Relaxed structures: Pnnm Ti2Se(010) on Fm-3m Au(111)

3 cells of Ti2Se(010) on 16 of Au(111), with [001] along [1-21]; the film is strained by −0.7% and −2.2% in the plane and +1.3% along its normal. The learned potential PET-MAD placed the film on the substrate, for up to three pairs of terminations. DFT then relaxed up to 6 Å on each side of the interface, with the rest of the substrate held and the rest of the film rigid, and the same atoms of each slab alone.

The interface (80 Au, 36 Se and 72 Ti atoms), relaxed in r2SCAN+rVV10:
188
Lattice="0 10.0714 0 -11.6294 0 0 0 0 40.32" pbc="T T F"
Au -11.628 1.676 7.416
Au -8.721 1.676 7.416
Au -5.813 1.676 7.416
Au -2.906 1.676 7.416
Au -10.174 4.194 7.416
Au -7.267 4.194 7.416
Au -4.359 4.194 7.416
Au -1.452 4.194 7.416
Au -11.628 6.712 7.416
Au -8.721 6.712 7.416
Au -5.813 6.712 7.416
Au -2.906 6.712 7.416
Au -10.174 9.229 7.416
Au -7.267 9.229 7.416
Au -4.359 9.229 7.416
Au -1.452 9.229 7.416
Au -10.176 2.514 9.844
Au -7.268 2.514 9.844
Au -4.361 2.514 9.844
Au -1.454 2.514 9.844
Au -8.722 5.032 9.844
Au -5.814 5.032 9.844
Au -2.907 5.032 9.844
Au 0 5.032 9.844
Au -10.176 7.55 9.844
Au -7.268 7.55 9.844
Au -4.361 7.55 9.844
Au -1.454 7.55 9.844
Au -8.722 10.067 9.844
Au -5.814 10.067 9.844
Au -2.907 10.067 9.844
Au 0 10.067 9.844
Au -10.176 0.839 12.215
Au -7.268 0.839 12.215
Au -4.361 0.839 12.215
Au -1.454 0.839 12.215
Au -8.722 3.357 12.215
Au -5.815 3.357 12.215
Au -2.907 3.357 12.215
Au 0 3.357 12.215
Au -10.176 5.875 12.215
Au -7.268 5.875 12.215
Au -4.361 5.875 12.215
Au -1.454 5.875 12.215
Au -8.722 8.393 12.215
Au -5.815 8.393 12.215
Au -2.907 8.393 12.215
Au 0 8.393 12.215
Au -5.786 1.674 14.522
Au -1.386 4.331 14.456
Au -3.07 6.706 14.505
Au -1.347 9.14 14.469
Au -7.262 9.297 14.54
Au -11.53 1.569 14.614
Au -2.906 1.759 14.597
Au -7.407 4.172 14.617
Au -4.53 4.165 14.569
Au -8.706 6.712 14.597
Au -5.891 6.699 14.608
Au -4.348 9.253 14.647
Au -8.734 1.671 14.668
Au -10.127 9.187 14.673
Au -11.476 6.696 14.814
Au -10.227 4.17 14.876
Au -1.154 2.822 16.691
Au -2.958 4.806 16.717
Au -1.741 7.439 16.722
Au -2.094 0.218 16.753
Au -6.959 1.16 16.942
Au -7.034 7.952 16.933
Au -6.239 4.57 17.092
Au -4.461 2.402 17.167
Au -8.851 3.103 17.21
Au -4.597 6.863 17.244
Au -8.827 5.943 17.288
Au -9.101 9.613 17.26
Au -4.732 9.627 17.417
Au -11.082 1.206 17.98
Au -11.155 4.609 17.956
Au -10.996 7.782 17.969
Ti -6.724 2.819 19.066
Ti -6.733 6.293 19.097
Ti -6.793 9.583 19.124
Ti -4.243 4.565 19.253
Se -2.302 6.205 19.339
Se -2.219 9.586 19.281
Se -2.342 2.883 19.36
Ti -4.129 1.154 19.673
Ti -4.104 7.96 19.704
Ti -10.064 2.891 19.806
Ti -10.07 6.215 19.897
Ti -10.102 9.563 19.896
Se -8.177 1.197 20.428
Ti -0.785 1.216 20.44
Se -8.133 4.545 20.41
Ti -0.779 4.538 20.448
Ti -0.78 7.889 20.431
Se -8.164 7.908 20.455
Se -5.285 2.905 21.178
Se -5.276 6.205 21.187
Se -5.325 9.592 21.236
Ti -2.779 2.875 21.928
Ti -2.768 6.234 21.917
Ti -2.763 9.59 21.898
Se -0.139 2.874 22.24
Se -0.128 6.224 22.229
Se -0.135 9.586 22.213
Ti -9.903 1.203 22.314
Ti -9.881 4.542 22.314
Ti -9.899 7.907 22.33
Ti -7.57 2.88 22.356
Ti -7.567 6.219 22.361
Ti -7.611 9.595 22.379
Ti -4.802 1.206 23.128
Ti -4.797 4.554 23.131
Ti -4.798 7.903 23.133
Ti -1.404 1.188 23.768
Ti -1.412 4.551 23.768
Ti -1.399 7.909 23.765
Ti -10.257 2.877 24.535
Ti -10.257 6.234 24.535
Ti -10.257 9.591 24.535
Ti -7.929 1.199 24.568
Ti -7.929 4.556 24.568
Ti -7.929 7.913 24.568
Se -6.061 2.874 24.688
Se -6.061 6.231 24.688
Se -6.061 9.588 24.688
Ti -3.451 2.877 25.062
Ti -3.451 6.234 25.062
Ti -3.451 9.591 25.062
Se -0.931 2.864 25.647
Se -0.931 6.221 25.647
Se -0.931 9.578 25.647
Se -9.712 1.201 26.467
Ti -5.327 1.193 26.461
Ti -5.327 4.55 26.461
Se -9.712 4.558 26.467
Se -9.712 7.915 26.467
Ti -5.327 7.907 26.461
Ti -7.841 2.874 26.945
Ti -7.841 6.231 26.945
Ti -7.841 9.588 26.945
Ti -2.024 1.195 27.291
Ti -2.024 4.552 27.291
Ti -2.024 7.909 27.291
Ti -11.147 2.877 27.753
Se -3.896 2.872 27.76
Ti -11.147 6.234 27.753
Se -3.896 6.229 27.76
Ti -11.147 9.591 27.753
Se -3.896 9.587 27.76
Se -6.738 1.196 28.538
Se -6.738 4.554 28.538
Se -6.738 7.911 28.538
Ti -9.257 1.197 29.15
Ti -9.257 4.555 29.15
Ti -9.257 7.912 29.15
Se -0.273 1.196 29.486
Se -0.273 4.553 29.486
Se -0.273 7.91 29.486
Ti -4.46 1.194 29.698
Ti -2.142 2.874 29.688
Ti -4.46 4.551 29.698
Ti -2.142 6.231 29.688
Ti -4.46 7.908 29.698
Ti -2.142 9.588 29.688
Ti -7.21 2.875 30.418
Ti -7.21 6.232 30.418
Ti -7.21 9.59 30.418
Ti -10.617 2.877 31.003
Ti -10.617 6.234 31.003
Ti -10.617 9.591 31.003
Ti -1.7 1.194 31.807
Ti -1.7 4.551 31.807
Ti -1.7 7.909 31.807
Ti -4.03 2.874 31.856
Ti -4.03 6.231 31.856
Ti -4.03 9.588 31.856
Ti -8.664 1.201 32.016
Ti -8.664 4.558 32.016
Ti -8.664 7.915 32.016
Se -6.028 1.197 32.057
Se -6.028 4.554 32.057
Se -6.028 7.911 32.057
Se -11.015 1.198 32.937
Se -11.015 4.555 32.937
Se -11.015 7.912 32.937

The strained slab of Pnnm Ti2Se(010) alone (36 Se and 72 Ti atoms), relaxed in r2SCAN+rVV10:
108
Lattice="0 10.0714 0 -11.6294 0 0 0 0 26.88" pbc="T T F"
Se -2.371 2.879 6.506
Se -2.371 6.237 6.506
Se -2.371 9.594 6.506
Ti -6.529 2.881 6.65
Ti -6.529 6.237 6.65
Ti -6.529 9.595 6.65
Ti -4.214 1.201 7.153
Ti -4.215 4.558 7.153
Ti -4.214 7.915 7.153
Ti -10.258 2.88 7.541
Ti -10.258 6.237 7.541
Ti -10.258 9.594 7.541
Se -8.236 1.202 7.651
Se -8.236 4.559 7.651
Se -8.236 7.916 7.65
Ti -0.924 1.201 7.855
Ti -0.924 4.558 7.855
Ti -0.924 7.915 7.855
Se -5.315 2.879 8.748
Se -5.315 6.237 8.748
Se -5.315 9.594 8.748
Ti -2.78 2.878 9.255
Ti -2.78 6.236 9.255
Ti -2.78 9.593 9.255
Ti -9.923 1.202 9.708
Se -0.185 2.879 9.651
Ti -9.923 4.559 9.708
Se -0.185 6.236 9.651
Ti -9.923 7.916 9.708
Se -0.186 9.593 9.651
Ti -7.639 2.881 9.759
Ti -7.639 6.238 9.758
Ti -7.639 9.595 9.758
Ti -4.788 1.201 10.607
Ti -4.788 4.558 10.607
Ti -4.788 7.915 10.607
Ti -1.449 1.198 11.177
Ti -1.449 4.555 11.177
Ti -1.449 7.912 11.177
Ti -7.951 1.204 11.984
Ti -10.279 2.883 11.951
Ti -7.951 4.562 11.984
Ti -10.279 6.24 11.951
Ti -7.951 7.919 11.984
Ti -10.279 9.597 11.951
Se -6.083 2.879 12.104
Se -6.083 6.236 12.104
Se -6.083 9.593 12.104
Ti -3.473 2.882 12.478
Ti -3.473 6.239 12.478
Ti -3.473 9.596 12.478
Se -0.953 2.87 13.063
Se -0.953 6.227 13.063
Se -0.953 9.584 13.063
Se -9.734 1.206 13.883
Ti -5.349 1.198 13.877
Se -9.734 4.564 13.883
Ti -5.349 4.555 13.877
Se -9.734 7.921 13.883
Ti -5.349 7.912 13.877
Ti -7.863 2.88 14.36
Ti -7.863 6.237 14.36
Ti -7.863 9.594 14.36
Ti -2.046 1.2 14.707
Ti -2.046 4.558 14.707
Ti -2.046 7.915 14.707
Ti -11.169 2.882 15.169
Se -3.918 2.878 15.175
Ti -11.169 6.239 15.169
Se -3.918 6.235 15.175
Ti -11.169 9.597 15.169
Se -3.918 9.592 15.175
Se -6.76 1.202 15.954
Se -6.76 4.559 15.954
Se -6.76 7.916 15.954
Ti -9.279 1.203 16.566
Ti -9.279 4.56 16.566
Ti -9.279 7.917 16.566
Se -0.295 1.202 16.902
Se -0.295 4.559 16.902
Se -0.295 7.916 16.902
Ti -4.482 1.199 17.114
Ti -2.164 2.88 17.104
Ti -4.482 4.556 17.114
Ti -2.164 6.237 17.104
Ti -4.482 7.913 17.114
Ti -2.164 9.594 17.104
Ti -7.233 2.881 17.834
Ti -7.233 6.238 17.834
Ti -7.233 9.595 17.834
Ti -10.639 2.883 18.419
Ti -10.639 6.24 18.419
Ti -10.639 9.597 18.419
Ti -1.722 1.2 19.222
Ti -1.722 4.557 19.222
Ti -1.722 7.914 19.222
Ti -4.052 2.88 19.272
Ti -4.052 6.237 19.272
Ti -4.052 9.594 19.272
Ti -8.686 1.207 19.432
Ti -8.686 4.564 19.432
Ti -8.686 7.921 19.432
Se -6.05 1.202 19.473
Se -6.05 4.559 19.473
Se -6.05 7.917 19.473
Se -11.037 1.204 20.353
Se -11.037 4.561 20.353
Se -11.037 7.918 20.353

The interface (80 Au, 36 Se and 72 Ti atoms), relaxed in r2SCAN+rVV10:
188
Lattice="0 10.0714 0 -11.6294 0 0 0 0 38.4" pbc="T T F"
Au -11.628 1.676 6.548
Au -8.721 1.676 6.548
Au -5.813 1.676 6.548
Au -2.906 1.676 6.548
Au -10.174 4.194 6.548
Au -7.267 4.194 6.548
Au -4.359 4.194 6.548
Au -1.452 4.194 6.548
Au -11.628 6.712 6.548
Au -8.721 6.712 6.548
Au -5.813 6.712 6.548
Au -2.906 6.712 6.548
Au -10.174 9.229 6.548
Au -7.267 9.229 6.548
Au -4.359 9.229 6.548
Au -1.452 9.229 6.548
Au -10.176 2.514 8.976
Au -7.268 2.514 8.976
Au -4.361 2.514 8.976
Au -1.454 2.514 8.976
Au -8.722 5.032 8.976
Au -5.814 5.032 8.976
Au -2.907 5.032 8.976
Au 0 5.032 8.976
Au -10.176 7.55 8.976
Au -7.268 7.55 8.976
Au -4.361 7.55 8.976
Au -1.454 7.55 8.976
Au -8.722 10.067 8.976
Au -5.814 10.067 8.976
Au -2.907 10.067 8.976
Au 0 10.067 8.976
Au -10.176 0.839 11.347
Au -7.268 0.839 11.347
Au -4.361 0.839 11.347
Au -1.454 0.839 11.347
Au -8.722 3.357 11.347
Au -5.815 3.357 11.347
Au -2.907 3.357 11.347
Au 0 3.357 11.347
Au -10.176 5.875 11.347
Au -7.268 5.875 11.347
Au -4.361 5.875 11.347
Au -1.454 5.875 11.347
Au -8.722 8.393 11.347
Au -5.815 8.393 11.347
Au -2.907 8.393 11.347
Au 0 8.393 11.347
Au -8.782 1.665 13.633
Au -5.778 1.664 13.68
Au -10.211 4.183 13.71
Au -7.279 4.238 13.681
Au -4.293 4.18 13.666
Au -8.78 6.671 13.697
Au -0.003 6.673 13.683
Au -5.753 6.811 13.671
Au -10.224 9.186 13.728
Au -7.308 9.239 13.674
Au -4.211 9.172 13.692
Au -1.431 9.221 13.739
Au -2.871 1.627 13.795
Au -0.054 1.707 13.753
Au -1.483 4.175 13.8
Au -2.906 6.659 13.964
Au -5.662 5.108 15.832
Au -5.624 9.916 15.846
Au -7.386 2.481 15.89
Au -7.334 7.509 15.928
Au -4.358 2.538 16.049
Au -8.821 0.09 16.063
Au -0.078 0.096 16.127
Au -0.061 4.996 16.137
Au -1.101 7.572 16.073
Au -10.28 2.496 16.179
Au -8.852 4.921 16.224
Au -9.998 7.627 16.435
Au -1.54 2.636 16.507
Au -2.86 0.207 16.698
Au -2.955 5.05 16.709
Au -3.783 7.694 16.766
Se -6.215 2.743 18.244
Se -6.254 6.117 18.202
Se -6.315 9.514 18.257
Ti -8.668 2.99 18.465
Ti -8.707 6.193 18.588
Ti -8.735 9.268 18.594
Ti -1.616 7.83 18.679
Ti -1.462 4.4 18.837
Ti -1.515 1.114 18.87
Ti -3.765 2.835 18.916
Se -11.144 2.745 19.119
Ti -3.895 6.112 19.079
Se -11.277 6.15 19.118
Ti -3.924 9.438 19.068
Se -11.262 9.476 19.112
Ti -6.691 1.099 20.079
Ti -6.623 4.458 20.065
Ti -6.629 7.789 20.078
Ti -9.899 1.081 20.589
Ti -9.943 4.464 20.589
Ti -9.966 7.799 20.618
Ti -3.419 1.101 21.214
Ti -3.412 4.432 21.229
Ti -1.121 2.765 21.276
Ti -1.149 6.12 21.271
Ti -3.419 7.801 21.253
Ti -1.149 9.488 21.271
Se -5.288 2.768 21.52
Se -5.281 6.121 21.531
Se -5.288 9.487 21.522
Ti -7.941 2.779 21.894
Ti -7.948 6.123 21.894
Ti -7.952 9.479 21.892
Se -10.473 2.768 22.44
Se -10.49 9.485 22.447
Se -10.488 6.121 22.451
Se -1.69 1.088 23.206
Se -1.687 4.442 23.209
Se -1.684 7.801 23.206
Ti -6.07 1.093 23.267
Ti -6.07 4.445 23.268
Ti -6.07 7.807 23.266
Ti -3.554 2.765 23.717
Ti -3.554 6.122 23.717
Ti -3.554 9.479 23.717
Ti -9.372 1.088 24.062
Ti -9.372 4.445 24.062
Ti -9.372 7.802 24.062
Se -7.5 2.775 24.537
Ti -0.256 2.765 24.54
Se -7.5 6.132 24.537
Ti -0.256 6.122 24.54
Se -7.5 9.489 24.537
Ti -0.256 9.479 24.54
Se -4.65 1.076 25.36
Se -4.65 4.433 25.36
Se -4.65 7.79 25.36
Ti -2.127 1.083 25.941
Ti -2.127 4.44 25.941
Ti -2.127 7.797 25.941
Se -11.152 1.091 26.315
Se -11.152 4.448 26.315
Se -11.152 7.805 26.315
Ti -9.284 2.771 26.436
Ti -9.284 6.128 26.436
Ti -9.284 9.485 26.436
Ti -6.954 1.092 26.471
Ti -6.954 4.449 26.471
Ti -6.954 7.806 26.471
Ti -4.145 2.761 27.24
Ti -4.145 6.118 27.24
Ti -4.145 9.475 27.24
Ti -0.845 2.767 27.795
Ti -0.845 6.124 27.795
Ti -0.845 9.481 27.795
Ti -9.641 1.091 28.681
Se -5.449 1.087 28.739
Ti -7.342 2.767 28.677
Ti -9.641 4.448 28.681
Se -5.449 4.444 28.739
Ti -7.342 6.124 28.677
Ti -9.641 7.805 28.681
Se -5.449 7.801 28.739
Ti -7.342 9.481 28.677
Ti -2.859 1.083 29.16
Ti -2.859 4.44 29.16
Ti -2.859 7.797 29.16
Se -0.34 1.089 29.648
Se -0.34 4.446 29.648
Se -0.34 7.803 29.648
Ti -4.701 2.763 30.517
Ti -4.701 6.12 30.517
Ti -4.701 9.477 30.517
Ti -7.028 1.085 30.819
Se -9.019 2.767 30.781
Ti -7.028 4.443 30.819
Se -9.019 6.124 30.781
Ti -7.028 7.8 30.819
Se -9.019 9.481 30.781
Ti -1.513 2.768 31.159
Ti -1.513 6.125 31.159
Ti -1.513 9.482 31.159
Ti -10.788 1.087 31.737
Ti -10.788 4.444 31.737
Ti -10.788 7.801 31.737
Se -3.322 1.087 31.9
Se -3.322 4.444 31.9
Se -3.322 7.802 31.9

The strained slab of Pnnm Ti2Se(010) alone (36 Se and 72 Ti atoms), relaxed in r2SCAN+rVV10:
108
Lattice="0 10.0714 0 -11.6294 0 0 0 0 26.88" pbc="T T F"
Se -6.134 2.755 6.492
Se -6.134 6.112 6.492
Se -6.134 9.469 6.492
Se -11.121 2.753 7.328
Se -11.121 6.11 7.328
Se -11.121 9.467 7.328
Ti -8.494 2.754 7.366
Ti -8.494 6.111 7.366
Ti -8.494 9.468 7.366
Ti -1.503 1.075 7.548
Ti -1.503 4.432 7.548
Ti -1.503 7.789 7.548
Ti -3.825 2.754 7.633
Ti -3.825 6.111 7.633
Ti -3.825 9.468 7.633
Ti -6.556 1.076 8.427
Ti -6.556 4.433 8.427
Ti -6.556 7.79 8.427
Ti -9.971 1.075 9.007
Ti -9.971 4.432 9.007
Ti -9.971 7.789 9.007
Ti -1.12 2.752 9.717
Ti -1.12 6.109 9.717
Ti -1.12 9.467 9.717
Ti -3.431 1.075 9.755
Ti -3.431 4.432 9.755
Ti -3.431 7.789 9.755
Se -5.295 2.755 9.974
Se -5.295 6.112 9.974
Se -5.295 9.469 9.974
Ti -7.94 2.755 10.307
Ti -7.94 6.112 10.307
Ti -7.94 9.469 10.307
Se -10.469 2.753 10.882
Se -10.469 6.11 10.882
Se -10.469 9.467 10.882
Ti -6.07 1.078 11.715
Se -1.676 1.073 11.686
Ti -6.07 4.435 11.715
Se -1.676 4.43 11.686
Ti -6.07 7.792 11.715
Se -1.676 7.787 11.686
Ti -3.547 2.751 12.172
Ti -3.547 6.108 12.172
Ti -3.547 9.465 12.172
Ti -9.364 1.074 12.517
Ti -9.364 4.431 12.517
Ti -9.364 7.788 12.517
Se -7.492 2.761 12.992
Ti -0.248 2.751 12.995
Se -7.492 6.118 12.992
Ti -0.248 6.108 12.995
Se -7.492 9.475 12.992
Ti -0.248 9.465 12.995
Se -4.643 1.062 13.815
Se -4.643 4.419 13.815
Se -4.643 7.777 13.815
Ti -2.12 1.069 14.396
Ti -2.12 4.426 14.396
Ti -2.12 7.783 14.396
Se -11.145 1.077 14.77
Se -11.145 4.434 14.77
Se -11.145 7.791 14.77
Ti -6.947 1.078 14.926
Ti -9.277 2.757 14.891
Ti -6.947 4.435 14.926
Ti -9.277 6.114 14.891
Ti -6.947 7.792 14.926
Ti -9.277 9.471 14.891
Ti -4.138 2.747 15.695
Ti -4.138 6.104 15.695
Ti -4.138 9.461 15.695
Ti -0.838 2.753 16.25
Ti -0.838 6.11 16.25
Ti -0.838 9.467 16.25
Ti -9.634 1.077 17.137
Ti -7.335 2.753 17.132
Ti -9.634 4.434 17.137
Ti -7.335 6.11 17.132
Ti -9.634 7.791 17.137
Ti -7.335 9.467 17.132
Se -5.442 1.073 17.194
Se -5.442 4.43 17.194
Se -5.442 7.787 17.194
Ti -2.852 1.069 17.615
Ti -2.852 4.426 17.615
Ti -2.852 7.783 17.615
Se -0.333 1.075 18.103
Se -0.333 4.432 18.103
Se -0.333 7.79 18.103
Ti -4.694 2.749 18.971
Ti -4.694 6.106 18.971
Ti -4.694 9.463 18.971
Se -9.011 2.753 19.236
Se -9.011 6.11 19.236
Se -9.011 9.467 19.236
Ti -7.021 1.071 19.273
Ti -7.021 4.429 19.273
Ti -7.021 7.786 19.273
Ti -1.506 2.754 19.614
Ti -1.506 6.111 19.614
Ti -1.506 9.468 19.614
Ti -10.781 1.073 20.192
Ti -10.781 4.43 20.192
Ti -10.781 7.787 20.192
Se -3.315 1.073 20.355
Se -3.315 4.431 20.355
Se -3.315 7.788 20.355
